Relaxed surfaces of Zr5BN4 (I4/m)

Miller indices refer to the conventional cell with roughly a = 7.4 Å, c = 4.7 Å. A slab's termination, or an adsorbate's site, needn't be the most stable one. Unless it was free, the lattice is the bulk crystal's, which may come from another functional.

A (001) slab with O added as an adsorbate (B4N16OZr20), relaxed in r2SCAN with the first 20 atoms held:
41
Lattice="7.3602 0 0 0 7.3602 0 0 0 21.9434" pbc="T T F"
B 3.68 3.68 6.113
Zr 0 0 6.345
N 5.161 0.737 6.288
N 0.737 2.199 6.288
N 6.623 5.161 6.288
N 2.199 6.623 6.288
Zr 2.929 1.445 6.357
Zr 5.916 2.929 6.357
Zr 1.445 4.431 6.357
Zr 4.431 5.916 6.357
B 0 0 8.547
N 2.941 1.473 8.47
N 5.887 2.941 8.47
Zr 3.68 3.68 8.547
N 1.473 4.419 8.47
N 4.419 5.887 8.47
Zr 5.149 0.742 8.62
Zr 0.742 2.211 8.62
Zr 6.618 5.149 8.62
Zr 2.211 6.618 8.62
Zr 2.937 1.469 10.816
Zr 5.901 2.958 10.815
Zr 1.465 4.424 10.827
Zr 4.412 5.894 10.824
B 3.68 3.681 10.884
Zr 0.013 7.326 10.893
N 5.162 0.742 10.958
N 0.736 2.191 10.958
N 6.607 5.154 10.972
N 2.218 6.622 10.974
Zr 5.079 0.802 13.064
Zr 0.755 2.28 13.063
N 5.885 2.998 13.129
Zr 3.668 3.681 13.083
N 1.518 4.363 13.092
Zr 6.597 5.141 13.139
Zr 2.232 6.594 13.147
N 2.933 1.481 13.179
N 4.382 5.913 13.154
B 7.306 0.076 13.61
O 0.465 6.409 14.43

A (310) slab with O added as an adsorbate (B8N32OZr40), relaxed in r2SCAN with the first 40 atoms held:
81
Lattice="9.2579 0 0 2.3145 11.6375 0 0 0 22.0173" pbc="T T F"
B 2.315 2.317 6.147
B 6.944 2.317 6.147
Zr 4.629 2.299 6.344
Zr 9.258 2.299 6.344
N 4.629 4.74 6.3
N 9.258 4.74 6.3
N 2.314 7.01 6.296
N 6.943 7.01 6.296
N 4.628 9.266 6.27
N 9.257 9.266 6.27
N 2.315 11.606 6.341
N 6.944 11.606 6.341
Zr 2.315 4.696 6.366
Zr 6.944 4.696 6.366
Zr 4.629 7.004 6.429
Zr 9.258 7.004 6.429
Zr 2.315 9.323 6.364
Zr 6.944 9.323 6.364
Zr 4.629 11.582 6.415
Zr 9.258 11.582 6.415
N 4.629 2.33 8.5
N 9.258 2.33 8.5
N 2.314 4.645 8.483
N 6.943 4.645 8.483
N 4.63 6.959 8.525
N 9.258 6.959 8.525
N 2.314 0.029 8.552
N 6.943 0.029 8.552
Zr 2.314 2.33 8.62
Zr 6.943 2.33 8.62
Zr 4.629 4.637 8.588
Zr 9.258 4.637 8.588
B 2.315 9.308 8.572
B 6.944 9.308 8.572
Zr 0 0.003 8.656
Zr 4.629 0.003 8.656
Zr 2.314 6.983 8.669
Zr 6.943 6.983 8.669
Zr 4.629 9.323 8.677
Zr 9.258 9.323 8.677
Zr 2.314 4.647 10.842
Zr 6.942 4.643 10.832
Zr 9.261 6.985 10.835
Zr 4.615 2.316 10.862
Zr 9.258 2.315 10.855
B 4.626 4.656 10.947
B 9.256 4.653 10.942
Zr 4.635 6.995 10.851
Zr 2.334 9.326 10.934
Zr 6.93 9.332 10.945
Zr 4.642 11.616 10.868
Zr 9.242 11.629 10.903
N 4.633 0.003 11.028
N 2.307 2.292 10.964
N 6.933 2.299 10.957
N 2.321 7.004 11.006
N 6.952 6.999 10.991
N 9.261 9.315 11.036
N 2.315 11.635 11.011
N 4.629 9.311 11.056
Zr 2.264 2.411 13.114
Zr 6.936 2.385 13.096
Zr 9.245 4.645 13.148
Zr 6.983 6.946 13.079
Zr 2.315 6.96 13.095
Zr 9.276 9.26 13.148
Zr 9.219 0.046 13.154
Zr 4.625 0.065 13.222
N 4.627 2.365 13.178
N 9.244 2.362 13.157
Zr 4.627 4.633 13.154
N 6.936 4.682 13.243
N 4.618 7.002 13.217
N 9.26 6.952 13.231
N 6.99 9.146 13.153
N 2.331 9.227 13.237
Zr 4.649 9.253 13.229
N 2.324 4.684 13.253
B 6.915 0.009 13.376
B 2.266 0.083 13.792
O 5.373 10.84 14.533
